Relaxed structures from a DFT study of an adlayer of SiCl on Ni/Si-terminated NiSi(111)

They can include metastable forms and reference structures, such as a clean host or a free molecule. Learned potentials proposed many of the starting structures, and made any amorphous part.

A slab (Cl6Ni42Si54), relaxed in rev-vdW-DF2 with the first 51 atoms held:
102
Lattice="12.2077 0 0 -3.6401 9.4845 0 0 0 27.5" pbc="T T F"
Si 10.925 0.632 6
Si 5.643 3.794 6
Si 0.36 6.955 6
Ni 10.224 2.833 6.214
Ni 4.942 5.995 6.214
Ni -0.341 9.156 6.214
Si 5.426 0.475 6.349
Si 0.144 3.637 6.349
Si 7.069 6.798 6.349
Si 1.746 1.488 6.425
Si 8.671 4.65 6.425
Si 3.389 7.811 6.425
Ni 3.874 2.291 6.56
Ni -1.409 5.453 6.56
Ni 5.516 8.614 6.56
Si 8.455 1.331 6.774
Si 3.172 4.492 6.774
Si -2.11 7.654 6.774
Ni 6.365 2.25 7.511
Ni 1.083 5.412 7.511
Ni 8.008 8.573 7.511
Ni -0.119 1.743 7.78
Ni 6.806 4.905 7.78
Ni 1.523 8.066 7.78
Si 9.998 2.662 8.517
Si 4.716 5.824 8.517
Si -0.567 8.985 8.517
Ni 2.372 1.702 8.731
Ni 9.297 4.863 8.731
Ni 4.015 8.025 8.731
Si 6.102 0.357 8.942
Si 4.499 2.505 8.866
Si 0.82 3.518 8.942
Si -0.783 5.667 8.866
Si 7.745 6.68 8.942
Si 6.142 8.828 8.866
Ni 8.229 1.16 9.077
Ni 2.947 4.321 9.077
Ni -2.336 7.483 9.077
Si 0.603 0.2 9.291
Si 7.528 3.361 9.291
Si 2.246 6.522 9.291
Ni 10.721 1.119 10.028
Ni 5.438 4.28 10.028
Ni 0.156 7.441 10.028
Ni 4.236 0.612 10.296
Ni -1.046 3.773 10.296
Ni 5.879 6.934 10.296
Si 2.147 1.531 11.033
Si 9.072 4.692 11.033
Si 3.789 7.854 11.033
Ni 8.331 6.874 11.247
Ni 6.716 0.58 11.339
Ni 1.444 3.731 11.26
Si -1.727 7.666 11.415
Si 6.854 8.702 11.449
Si 8.885 1.358 11.459
Si 5.195 2.385 11.458
Si 3.586 4.47 11.468
Si -0.108 5.542 11.456
Ni 0.397 0.015 11.632
Ni 7.357 3.179 11.594
Ni 2.036 6.322 11.577
Si 1.306 8.528 11.741
Si -0.279 2.247 11.774
Si 6.508 5.35 11.761
Ni 4.442 6.306 12.461
Ni 9.808 3.147 12.597
Ni -0.815 9.418 12.6
Ni -2.01 5.771 12.77
Ni 5.017 8.903 12.78
Ni 3.343 2.582 12.856
Si 8.036 6.406 13.51
Si 2.876 9.466 13.63
Ni 5.995 2.353 13.662
Si 1.384 3.591 13.71
Ni 0.519 5.688 13.698
Ni 7.496 8.678 13.812
Ni 6.17 5.021 13.943
Ni 1.1 8.137 13.939
Si 0.995 0.211 13.959
Si 9.716 1.125 14.007
Ni -0.475 2.023 14.005
Si 7.995 3.659 14.014
Si 2.649 6.491 13.979
Si -1.005 7.434 14.066
Si 5.671 7.272 14.221
Si 4.182 0.857 14.256
Si -1.154 4.236 14.322
Si 4.358 3.688 14.636
Si 7.667 1.457 15.078
Si 9.211 7.426 15.375
Si 4.359 5.897 15.547
Si 1.088 1.993 15.674
Si 9.235 4.988 15.695
Si 3.394 2.092 16.087
Cl 7.455 1.075 17.09
Cl 8.838 8.284 17.246
Cl 0.054 2.31 17.457
Cl 4.33 5.851 17.629
Cl 8.846 4.472 17.672
Cl 3.855 1.697 18.06

A slab (Cl8Ni42Si56), relaxed in rev-vdW-DF2 with the first 51 atoms held:
106
Lattice="12.2077 0 0 -3.6401 9.4845 0 0 0 27.5" pbc="T T F"
Si 10.925 0.632 6
Si 5.643 3.794 6
Si 0.36 6.955 6
Ni 10.224 2.833 6.214
Ni 4.942 5.995 6.214
Ni -0.341 9.156 6.214
Si 5.426 0.475 6.349
Si 0.144 3.637 6.349
Si 7.069 6.798 6.349
Si 1.746 1.488 6.425
Si 8.671 4.65 6.425
Si 3.389 7.811 6.425
Ni 3.874 2.291 6.56
Ni -1.409 5.453 6.56
Ni 5.516 8.614 6.56
Si 8.455 1.331 6.774
Si 3.172 4.492 6.774
Si -2.11 7.654 6.774
Ni 6.365 2.25 7.511
Ni 1.083 5.412 7.511
Ni 8.008 8.573 7.511
Ni -0.119 1.743 7.78
Ni 6.806 4.905 7.78
Ni 1.523 8.066 7.78
Si 9.998 2.662 8.517
Si 4.716 5.824 8.517
Si -0.567 8.985 8.517
Ni 2.372 1.702 8.731
Ni 9.297 4.863 8.731
Ni 4.015 8.025 8.731
Si 6.102 0.357 8.942
Si 4.499 2.505 8.866
Si 0.82 3.518 8.942
Si -0.783 5.667 8.866
Si 7.745 6.68 8.942
Si 6.142 8.828 8.866
Ni 8.229 1.16 9.077
Ni 2.947 4.321 9.077
Ni -2.336 7.483 9.077
Si 0.603 0.2 9.291
Si 7.528 3.361 9.291
Si 2.246 6.522 9.291
Ni 10.721 1.119 10.028
Ni 5.438 4.28 10.028
Ni 0.156 7.441 10.028
Ni 4.236 0.612 10.296
Ni -1.046 3.773 10.296
Ni 5.879 6.934 10.296
Si 2.147 1.531 11.033
Si 9.072 4.692 11.033
Si 3.789 7.854 11.033
Ni 6.703 0.576 11.192
Ni 1.442 3.717 11.2
Ni 8.339 6.898 11.277
Si 8.857 1.354 11.414
Si 3.575 4.517 11.418
Si -1.704 7.692 11.436
Si 5.173 2.383 11.492
Si -0.091 5.542 11.462
Si 6.812 8.717 11.475
Ni 0.383 0.007 11.566
Ni 7.306 3.182 11.593
Ni 2.013 6.346 11.619
Si -0.35 2.228 11.804
Si 6.573 5.391 11.815
Si 1.277 8.539 11.784
Ni 2.827 0.01 12.593
Ni 9.733 3.118 12.601
Ni 4.44 6.285 12.606
Ni -1.971 5.77 12.723
Ni 3.311 2.626 12.835
Ni 4.926 8.944 12.779
Si 6.43 0.234 13.453
Si 1.241 3.522 13.501
Si 8.145 6.605 13.643
Si 0.974 0.597 13.805
Ni 5.802 2.437 13.824
Ni 7.461 8.83 13.787
Si 7.857 3.378 13.897
Ni 0.446 5.714 13.886
Si 2.584 6.534 13.988
Si -1.018 7.527 14.024
Ni 1.097 8.311 14.044
Si 9.554 1.151 14.081
Ni -0.625 2.143 14.084
Si 4.28 4.327 14.096
Ni 6.379 5.168 14.06
Si 3.897 1.032 14.446
Si -1.394 4.305 14.442
Si 5.556 7.403 14.394
Si -2.976 8.151 15.206
Si 7.515 1.287 15.385
Si 8.727 5.038 15.407
Si 3.531 8.312 15.491
Si 0.859 4.95 16.024
Si 0.26 2.605 16.129
Si 3.18 4.319 16.206
Si 2.645 1.966 16.306
Cl -3.119 8.464 17.229
Cl 7.067 2.051 17.262
Cl 8.134 5.21 17.382
Cl 2.767 8.07 17.419
Cl -0.002 6.031 17.588
Cl 11.351 2.19 17.843
Cl 4.39 4.969 17.76
Cl 3.205 1.174 18.144

A slab (Cl8Ni42Si56), relaxed in rev-vdW-DF2 with the first 51 atoms held:
106
Lattice="12.2077 0 0 -3.6401 9.4845 0 0 0 27.5" pbc="T T F"
Si 10.925 0.632 6
Si 5.643 3.794 6
Si 0.36 6.955 6
Ni 10.224 2.833 6.214
Ni 4.942 5.995 6.214
Ni -0.341 9.156 6.214
Si 5.426 0.475 6.349
Si 0.144 3.637 6.349
Si 7.069 6.798 6.349
Si 1.746 1.488 6.425
Si 8.671 4.65 6.425
Si 3.389 7.811 6.425
Ni 3.874 2.291 6.56
Ni -1.409 5.453 6.56
Ni 5.516 8.614 6.56
Si 8.455 1.331 6.774
Si 3.172 4.492 6.774
Si -2.11 7.654 6.774
Ni 6.365 2.25 7.511
Ni 1.083 5.412 7.511
Ni 8.008 8.573 7.511
Ni -0.119 1.743 7.78
Ni 6.806 4.905 7.78
Ni 1.523 8.066 7.78
Si 9.998 2.662 8.517
Si 4.716 5.824 8.517
Si -0.567 8.985 8.517
Ni 2.372 1.702 8.731
Ni 9.297 4.863 8.731
Ni 4.015 8.025 8.731
Si 6.102 0.357 8.942
Si 4.499 2.505 8.866
Si 0.82 3.518 8.942
Si -0.783 5.667 8.866
Si 7.745 6.68 8.942
Si 6.142 8.828 8.866
Ni 8.229 1.16 9.077
Ni 2.947 4.321 9.077
Ni -2.336 7.483 9.077
Si 0.603 0.2 9.291
Si 7.528 3.361 9.291
Si 2.246 6.522 9.291
Ni 10.721 1.119 10.028
Ni 5.438 4.28 10.028
Ni 0.156 7.441 10.028
Ni 4.236 0.612 10.296
Ni -1.046 3.773 10.296
Ni 5.879 6.934 10.296
Si 2.147 1.531 11.033
Si 9.072 4.692 11.033
Si 3.789 7.854 11.033
Ni 1.465 3.728 11.157
Ni 6.721 0.589 11.253
Ni 8.335 6.881 11.343
Si 8.863 1.36 11.427
Si 3.582 4.543 11.425
Si -0.109 5.548 11.421
Si -1.714 7.686 11.44
Si 6.839 8.714 11.447
Si 5.178 2.394 11.479
Ni 0.418 0.028 11.589
Ni 7.315 3.177 11.622
Ni 2.015 6.355 11.597
Si -0.301 2.235 11.715
Si 6.505 5.359 11.78
Si 1.357 8.569 11.77
Ni 9.755 3.133 12.629
Ni -0.783 9.478 12.589
Ni 4.386 6.305 12.691
Ni 3.313 2.632 12.811
Ni -1.969 5.754 12.824
Ni 4.953 8.925 12.806
Si 1.255 3.503 13.439
Si 8.042 6.424 13.614
Si 6.579 0.38 13.655
Ni 0.464 5.77 13.674
Ni 7.584 8.819 13.684
Ni 5.775 2.56 13.831
Ni -0.497 2.005 13.887
Si 7.961 3.691 13.889
Si 9.666 1.107 13.962
Ni 6.229 5.111 14
Si 2.534 6.465 14.009
Si -0.96 7.566 14.009
Ni 1.132 8.351 14.003
Si 1.121 0.497 14.065
Si 4.097 4.298 14.235
Si 4.097 1.039 14.337
Si -1.125 4.145 14.316
Si 5.769 7.369 14.292
Si 9.176 7.806 15.115
Si 7.008 2.564 15.737
Si 2.625 8.324 15.706
Si 0.483 4.957 15.816
Si 2.4 1.517 15.893
Si 2.584 3.882 16.119
Si 8.805 1.123 16.152
Si 4.885 8.267 16.268
Cl 8.763 7.366 17.081
Cl 6.494 3.675 17.415
Cl -0.144 6.024 17.475
Cl 1.755 8.902 17.521
Cl 10.107 1.93 17.561
Cl 2.155 0.688 17.776
Cl 3.134 4.34 18.074
Cl 5.222 7.417 18.119

A slab (Cl8Ni42Si56), relaxed in rev-vdW-DF2 with the first 51 atoms held:
106
Lattice="12.2077 0 0 -3.6401 9.4845 0 0 0 27.5" pbc="T T F"
Si 10.925 0.632 6
Si 5.643 3.794 6
Si 0.36 6.955 6
Ni 10.224 2.833 6.214
Ni 4.942 5.995 6.214
Ni -0.341 9.156 6.214
Si 5.426 0.475 6.349
Si 0.144 3.637 6.349
Si 7.069 6.798 6.349
Si 1.746 1.488 6.425
Si 8.671 4.65 6.425
Si 3.389 7.811 6.425
Ni 3.874 2.291 6.56
Ni -1.409 5.453 6.56
Ni 5.516 8.614 6.56
Si 8.455 1.331 6.774
Si 3.172 4.492 6.774
Si -2.11 7.654 6.774
Ni 6.365 2.25 7.511
Ni 1.083 5.412 7.511
Ni 8.008 8.573 7.511
Ni -0.119 1.743 7.78
Ni 6.806 4.905 7.78
Ni 1.523 8.066 7.78
Si 9.998 2.662 8.517
Si 4.716 5.824 8.517
Si -0.567 8.985 8.517
Ni 2.372 1.702 8.731
Ni 9.297 4.863 8.731
Ni 4.015 8.025 8.731
Si 6.102 0.357 8.942
Si 4.499 2.505 8.866
Si 0.82 3.518 8.942
Si -0.783 5.667 8.866
Si 7.745 6.68 8.942
Si 6.142 8.828 8.866
Ni 8.229 1.16 9.077
Ni 2.947 4.321 9.077
Ni -2.336 7.483 9.077
Si 0.603 0.2 9.291
Si 7.528 3.361 9.291
Si 2.246 6.522 9.291
Ni 10.721 1.119 10.028
Ni 5.438 4.28 10.028
Ni 0.156 7.441 10.028
Ni 4.236 0.612 10.296
Ni -1.046 3.773 10.296
Ni 5.879 6.934 10.296
Si 2.147 1.531 11.033
Si 9.072 4.692 11.033
Si 3.789 7.854 11.033
Ni 1.46 3.744 11.189
Ni 8.373 6.894 11.231
Ni 6.695 0.567 11.267
Si 8.836 1.356 11.382
Si 3.59 4.528 11.435
Si -1.697 7.693 11.442
Si 6.807 8.713 11.421
Si 5.184 2.383 11.453
Si -0.142 5.535 11.525
Ni 0.386 0.036 11.59
Ni 7.305 3.179 11.58
Ni 1.997 6.33 11.644
Si -0.279 2.24 11.726
Si 6.605 5.405 11.803
Si 1.269 8.527 11.797
Ni 9.815 3.124 12.512
Ni 2.83 0.011 12.587
Ni 4.45 6.29 12.666
Ni 3.359 2.587 12.808
Ni 4.91 8.956 12.784
Ni -2.004 5.802 12.92
Si 1.3 3.4 13.484
Si 8.099 6.771 13.532
Si 6.446 0.163 13.586
Ni 7.371 8.892 13.629
Ni 5.827 2.417 13.745
Si 7.901 3.319 13.829
Si 9.582 1.217 13.936
Ni -0.506 1.891 13.943
Ni 0.428 5.589 13.863
Si 0.937 0.031 14.008
Ni 6.444 5.149 14.031
Si 2.561 6.319 14.018
Si 4.34 4.287 14.079
Si -1.082 7.622 14.077
Ni 1.063 8.254 14.064
Si 5.72 7.412 14.335
Si 4.026 0.982 14.374
Si -1.268 4.07 14.397
Si 8.883 5.073 15.061
Si 7.66 1.339 15.373
Si 2.45 7.896 15.808
Si 0.595 2.119 15.907
Si 0.822 4.563 15.971
Si 4.66 8.629 16.102
Si 3.206 4.237 16.171
Si 2.94 1.856 16.285
Cl 8.594 5.976 16.912
Cl 7.205 2.383 17.136
Cl -0.495 1.351 17.512
Cl -0.183 5.096 17.725
Cl 4.307 5.106 17.7
Cl 1.649 7.764 17.704
Cl 5.307 8.504 18.058
Cl 3.319 1.077 18.163

A slab (Cl10Ni42Si58), relaxed in rev-vdW-DF2 with the first 51 atoms held:
110
Lattice="12.2077 0 0 -3.6401 9.4845 0 0 0 27.5" pbc="T T F"
Si 10.925 0.632 6
Si 5.643 3.794 6
Si 0.36 6.955 6
Ni 10.224 2.833 6.214
Ni 4.942 5.995 6.214
Ni -0.341 9.156 6.214
Si 5.426 0.475 6.349
Si 0.144 3.637 6.349
Si 7.069 6.798 6.349
Si 1.746 1.488 6.425
Si 8.671 4.65 6.425
Si 3.389 7.811 6.425
Ni 3.874 2.291 6.56
Ni -1.409 5.453 6.56
Ni 5.516 8.614 6.56
Si 8.455 1.331 6.774
Si 3.172 4.492 6.774
Si -2.11 7.654 6.774
Ni 6.365 2.25 7.511
Ni 1.083 5.412 7.511
Ni 8.008 8.573 7.511
Ni -0.119 1.743 7.78
Ni 6.806 4.905 7.78
Ni 1.523 8.066 7.78
Si 9.998 2.662 8.517
Si 4.716 5.824 8.517
Si -0.567 8.985 8.517
Ni 2.372 1.702 8.731
Ni 9.297 4.863 8.731
Ni 4.015 8.025 8.731
Si 6.102 0.357 8.942
Si 4.499 2.505 8.866
Si 0.82 3.518 8.942
Si -0.783 5.667 8.866
Si 7.745 6.68 8.942
Si 6.142 8.828 8.866
Ni 8.229 1.16 9.077
Ni 2.947 4.321 9.077
Ni -2.336 7.483 9.077
Si 0.603 0.2 9.291
Si 7.528 3.361 9.291
Si 2.246 6.522 9.291
Ni 10.721 1.119 10.028
Ni 5.438 4.28 10.028
Ni 0.156 7.441 10.028
Ni 4.236 0.612 10.296
Ni -1.046 3.773 10.296
Ni 5.879 6.934 10.296
Si 2.147 1.531 11.033
Si 9.072 4.692 11.033
Si 3.789 7.854 11.033
Ni 6.705 0.547 11.21
Ni 1.435 3.736 11.249
Ni 8.374 6.885 11.156
Si 8.854 1.352 11.432
Si 3.593 4.55 11.449
Si -0.15 5.568 11.408
Si -1.703 7.717 11.401
Si 5.155 2.383 11.484
Ni 1.99 6.326 11.54
Si 6.822 8.698 11.473
Ni 0.371 0.035 11.582
Ni 7.283 3.133 11.552
Si -0.321 2.254 11.793
Si 6.568 5.354 11.813
Si 1.291 8.552 11.876
Ni 9.726 3.157 12.646
Ni 4.527 6.323 12.647
Ni -0.791 9.468 12.639
Ni 3.308 2.682 12.821
Ni -2.017 5.819 12.772
Ni 4.956 8.917 12.833
Si 8.091 6.603 13.409
Si 6.537 0.292 13.539
Si 1.224 3.64 13.591
Ni 0.422 5.792 13.698
Si 2.611 6.788 13.677
Ni 5.716 2.542 13.847
Si 7.778 3.507 13.801
Ni 7.45 8.802 13.806
Si 0.93 0.238 13.86
Si 9.598 1.145 13.983
Ni -0.504 2.027 13.991
Si -1.157 7.548 14.07
Si 4.253 4.456 14.207
Ni 6.41 5.277 14.156
Si -1.241 4.277 14.345
Ni 1.014 8.353 14.287
Si 3.918 1.137 14.509
Si 5.608 7.467 14.559
Si 1.764 1.98 15.242
Si 9.068 7.785 15.446
Si 1.075 6.418 15.748
Si 6.488 1.79 15.875
Si 7.853 5.681 15.93
Si 8.829 1.866 16.041
Si 3.184 5.412 16.185
Si 2.16 8.98 16.226
Si 9.578 4.076 16.294
Si 4.086 7.555 16.495
Cl 0.7 2.48 16.974
Cl -2.811 8.69 17.297
Cl -0.207 6.319 17.359
Cl 5.887 2.923 17.516
Cl 9.704 0.741 17.552
Cl 7.105 6.098 17.824
Cl 3.08 4.45 18.023
Cl 1.193 9.201 18.069
Cl 10.04 4.108 18.323
Cl 4.412 7.667 18.545

A slab (Cl10Ni42Si58), relaxed in rev-vdW-DF2 with the first 51 atoms held:
110
Lattice="12.2077 0 0 -3.6401 9.4845 0 0 0 27.5" pbc="T T F"
Si 10.925 0.632 6
Si 5.643 3.794 6
Si 0.36 6.955 6
Ni 10.224 2.833 6.214
Ni 4.942 5.995 6.214
Ni -0.341 9.156 6.214
Si 5.426 0.475 6.349
Si 0.144 3.637 6.349
Si 7.069 6.798 6.349
Si 1.746 1.488 6.425
Si 8.671 4.65 6.425
Si 3.389 7.811 6.425
Ni 3.874 2.291 6.56
Ni -1.409 5.453 6.56
Ni 5.516 8.614 6.56
Si 8.455 1.331 6.774
Si 3.172 4.492 6.774
Si -2.11 7.654 6.774
Ni 6.365 2.25 7.511
Ni 1.083 5.412 7.511
Ni 8.008 8.573 7.511
Ni -0.119 1.743 7.78
Ni 6.806 4.905 7.78
Ni 1.523 8.066 7.78
Si 9.998 2.662 8.517
Si 4.716 5.824 8.517
Si -0.567 8.985 8.517
Ni 2.372 1.702 8.731
Ni 9.297 4.863 8.731
Ni 4.015 8.025 8.731
Si 6.102 0.357 8.942
Si 4.499 2.505 8.866
Si 0.82 3.518 8.942
Si -0.783 5.667 8.866
Si 7.745 6.68 8.942
Si 6.142 8.828 8.866
Ni 8.229 1.16 9.077
Ni 2.947 4.321 9.077
Ni -2.336 7.483 9.077
Si 0.603 0.2 9.291
Si 7.528 3.361 9.291
Si 2.246 6.522 9.291
Ni 10.721 1.119 10.028
Ni 5.438 4.28 10.028
Ni 0.156 7.441 10.028
Ni 4.236 0.612 10.296
Ni -1.046 3.773 10.296
Ni 5.879 6.934 10.296
Si 2.147 1.531 11.033
Si 9.072 4.692 11.033
Si 3.789 7.854 11.033
Ni 1.43 3.719 11.216
Ni 6.688 0.568 11.312
Ni 8.341 6.892 11.296
Si 8.831 1.367 11.356
Si 3.576 4.529 11.424
Si -0.124 5.545 11.433
Si -1.714 7.696 11.384
Si 5.173 2.389 11.46
Si 6.818 8.724 11.463
Ni 0.38 0.03 11.604
Ni 7.291 3.201 11.64
Ni 1.997 6.325 11.61
Si -0.342 2.226 11.813
Si 6.591 5.41 11.806
Si 1.301 8.53 11.808
Ni -0.778 9.471 12.496
Ni 9.779 3.145 12.555
Ni 4.435 6.298 12.635
Ni -1.997 5.805 12.732
Ni 3.313 2.623 12.788
Ni 4.915 8.917 12.801
Si 1.253 3.409 13.524
Si 6.481 0.192 13.727
Si 8.23 6.76 13.745
Si 9.422 1.242 13.823
Ni 5.724 2.45 13.765
Ni 0.373 5.65 13.755
Ni 7.439 8.953 13.778
Si 1.08 0.17 14.022
Si 7.879 3.261 13.963
Ni 6.384 5.061 13.989
Si 2.511 6.313 13.952
Si -1.127 7.595 13.966
Ni -0.611 1.998 14.089
Ni 1.038 8.24 14.07
Si 4.207 4.312 14.178
Si 5.81 7.313 14.249
Si 3.926 0.984 14.324
Si -1.388 4.236 14.392
Si 8.74 5.011 15.329
Si 7.082 1.661 15.625
Si 2.549 8.106 15.75
Si 10.982 0.474 15.862
Si 0.582 4.867 15.89
Si 2.295 1.472 16.06
Si 2.779 3.893 16.183
Si 4.812 7.806 16.291
Si 0.097 2.526 16.354
Si 8.843 0.575 16.809
Cl 5.851 2.403 17.157
Cl 8.319 8.619 17.172
Cl 8.316 5.029 17.357
Cl -0.288 6 17.399
Cl 1.919 8.344 17.717
Cl 2.744 0.564 17.867
Cl 5.2 6.612 17.917
Cl 3.04 4.16 18.239
Cl -0.55 2.648 18.345
Cl 8.701 0.932 18.834

A slab (Cl10Ni42Si58), relaxed in rev-vdW-DF2 with the first 51 atoms held:
110
Lattice="12.2077 0 0 -3.6401 9.4845 0 0 0 27.5" pbc="T T F"
Si 10.925 0.632 6
Si 5.643 3.794 6
Si 0.36 6.955 6
Ni 10.224 2.833 6.214
Ni 4.942 5.995 6.214
Ni -0.341 9.156 6.214
Si 5.426 0.475 6.349
Si 0.144 3.637 6.349
Si 7.069 6.798 6.349
Si 1.746 1.488 6.425
Si 8.671 4.65 6.425
Si 3.389 7.811 6.425
Ni 3.874 2.291 6.56
Ni -1.409 5.453 6.56
Ni 5.516 8.614 6.56
Si 8.455 1.331 6.774
Si 3.172 4.492 6.774
Si -2.11 7.654 6.774
Ni 6.365 2.25 7.511
Ni 1.083 5.412 7.511
Ni 8.008 8.573 7.511
Ni -0.119 1.743 7.78
Ni 6.806 4.905 7.78
Ni 1.523 8.066 7.78
Si 9.998 2.662 8.517
Si 4.716 5.824 8.517
Si -0.567 8.985 8.517
Ni 2.372 1.702 8.731
Ni 9.297 4.863 8.731
Ni 4.015 8.025 8.731
Si 6.102 0.357 8.942
Si 4.499 2.505 8.866
Si 0.82 3.518 8.942
Si -0.783 5.667 8.866
Si 7.745 6.68 8.942
Si 6.142 8.828 8.866
Ni 8.229 1.16 9.077
Ni 2.947 4.321 9.077
Ni -2.336 7.483 9.077
Si 0.603 0.2 9.291
Si 7.528 3.361 9.291
Si 2.246 6.522 9.291
Ni 10.721 1.119 10.028
Ni 5.438 4.28 10.028
Ni 0.156 7.441 10.028
Ni 4.236 0.612 10.296
Ni -1.046 3.773 10.296
Ni 5.879 6.934 10.296
Si 2.147 1.531 11.033
Si 9.072 4.692 11.033
Si 3.789 7.854 11.033
Ni 6.724 0.57 11.191
Ni 1.464 3.711 11.184
Ni 8.338 6.903 11.315
Si 8.85 1.369 11.391
Si 3.592 4.542 11.432
Si -0.095 5.542 11.429
Si -1.693 7.713 11.441
Si 6.823 8.723 11.43
Ni 0.401 0.009 11.55
Si 5.155 2.386 11.474
Ni 7.287 3.19 11.642
Ni 2.01 6.321 11.574
Si -0.339 2.231 11.794
Si 6.552 5.386 11.81
Si 1.32 8.547 11.82
Ni 2.883 0.024 12.604
Ni 9.736 3.118 12.597
Ni -1.971 5.773 12.706
Ni 4.401 6.32 12.682
Ni 4.975 8.932 12.798
Ni 3.31 2.658 12.853
Si 6.548 0.275 13.478
Si 1.264 3.543 13.48
Si 8.141 6.578 13.668
Ni 7.521 8.81 13.669
Si 0.997 0.631 13.758
Ni 5.713 2.502 13.801
Ni 0.413 5.723 13.765
Si 2.506 6.62 13.927
Si 9.628 1.155 13.995
Si 7.841 3.154 14.009
Ni 6.408 5.079 14.037
Si -0.989 7.555 14.013
Ni -0.587 2.167 14.067
Ni 1.104 8.395 14.143
Si 4.242 4.388 14.157
Si 5.7 7.343 14.332
Si -1.385 4.309 14.414
Si 3.931 1.081 14.509
Si -2.952 8.218 15.148
Si 8.707 4.933 15.35
Si 6.219 1.726 15.886
Si 0.76 4.989 15.881
Si 8.505 1.167 16.074
Si 0.363 2.611 16.1
Si 2.271 8.785 16.107
Si 4.658 8.293 16.233
Si 2.667 1.981 16.327
Si 3.034 4.356 16.259
Cl -3.2 8.534 17.157
Cl 8.126 5.287 17.299
Cl -0.247 6.01 17.395
Cl 5.805 2.864 17.572
Cl 9.117 1.958 17.87
Cl -0.103 2.526 18.137
Cl 3.57 5.185 18.076
Cl 5.479 7.828 18.077
Cl 1.797 8.435 18.106
Cl 2.977 1.145 18.188

A slab (Cl11Ni42Si59), relaxed in rev-vdW-DF2 with the first 51 atoms held:
112
Lattice="12.2077 0 0 -3.6401 9.4845 0 0 0 27.5" pbc="T T F"
Si 10.925 0.632 6
Si 5.643 3.794 6
Si 0.36 6.955 6
Ni 10.224 2.833 6.214
Ni 4.942 5.995 6.214
Ni -0.341 9.156 6.214
Si 5.426 0.475 6.349
Si 0.144 3.637 6.349
Si 7.069 6.798 6.349
Si 1.746 1.488 6.425
Si 8.671 4.65 6.425
Si 3.389 7.811 6.425
Ni 3.874 2.291 6.56
Ni -1.409 5.453 6.56
Ni 5.516 8.614 6.56
Si 8.455 1.331 6.774
Si 3.172 4.492 6.774
Si -2.11 7.654 6.774
Ni 6.365 2.25 7.511
Ni 1.083 5.412 7.511
Ni 8.008 8.573 7.511
Ni -0.119 1.743 7.78
Ni 6.806 4.905 7.78
Ni 1.523 8.066 7.78
Si 9.998 2.662 8.517
Si 4.716 5.824 8.517
Si -0.567 8.985 8.517
Ni 2.372 1.702 8.731
Ni 9.297 4.863 8.731
Ni 4.015 8.025 8.731
Si 6.102 0.357 8.942
Si 4.499 2.505 8.866
Si 0.82 3.518 8.942
Si -0.783 5.667 8.866
Si 7.745 6.68 8.942
Si 6.142 8.828 8.866
Ni 8.229 1.16 9.077
Ni 2.947 4.321 9.077
Ni -2.336 7.483 9.077
Si 0.603 0.2 9.291
Si 7.528 3.361 9.291
Si 2.246 6.522 9.291
Ni 10.721 1.119 10.028
Ni 5.438 4.28 10.028
Ni 0.156 7.441 10.028
Ni 4.236 0.612 10.296
Ni -1.046 3.773 10.296
Ni 5.879 6.934 10.296
Si 2.147 1.531 11.033
Si 9.072 4.692 11.033
Si 3.789 7.854 11.033
Ni 6.697 0.558 11.237
Ni 1.406 3.72 11.271
Ni 8.349 6.898 11.307
Si 8.843 1.4 11.36
Si 3.57 4.478 11.427
Si -0.146 5.546 11.407
Si -1.72 7.696 11.37
Si 5.152 2.38 11.5
Ni 2.001 6.288 11.513
Si 6.815 8.732 11.454
Ni 0.374 0.032 11.636
Ni 7.272 3.194 11.649
Si -0.338 2.24 11.816
Si 6.63 5.409 11.773
Si 1.3 8.51 11.839
Ni 4.523 6.276 12.544
Ni -0.758 9.451 12.521
Ni 9.752 3.178 12.619
Ni -2.004 5.778 12.793
Ni 4.924 8.933 12.766
Ni 3.277 2.624 12.857
Si 6.508 0.219 13.549
Ni 0.461 5.668 13.664
Si 2.632 6.562 13.666
Si 8.266 6.841 13.744
Si 1.273 3.457 13.771
Ni 7.354 8.941 13.821
Si 9.375 1.251 13.873
Ni 5.735 2.418 13.866
Ni 6.279 5.027 13.93
Si -1.083 7.551 13.897
Ni -0.594 1.944 14.025
Si 7.828 3.283 13.966
Si -2.611 9.454 14.052
Si 4.133 4.3 14.215
Ni 1.123 8.226 14.234
Si 5.71 7.354 14.295
Si 3.964 0.987 14.351
Si -1.201 4.23 14.362
Si 8.05 5.245 15.442
Si 1.085 6.367 15.714
Si 10.89 0.567 15.878
Si 6.714 1.616 15.877
Si 0.553 2.344 15.948
Si 2.312 0.916 16.007
Si 2.499 8.736 16.134
Si 3.195 5.354 16.206
Si 4.403 7.358 16.283
Si 9.766 4.045 16.461
Si 8.992 1.795 16.726
Cl 6.687 5.37 17.018
Cl -0.386 6.536 17.157
Cl 8.084 8.717 17.272
Cl 5.498 2.4 17.385
Cl 0.087 3.22 17.787
Cl 2.574 0.301 17.941
Cl 3.175 4.502 18.11
Cl 5.093 7.726 18.202
Cl 1.936 8.665 18.158
Cl 9.596 4.847 18.391
Cl 8.846 1.535 18.788
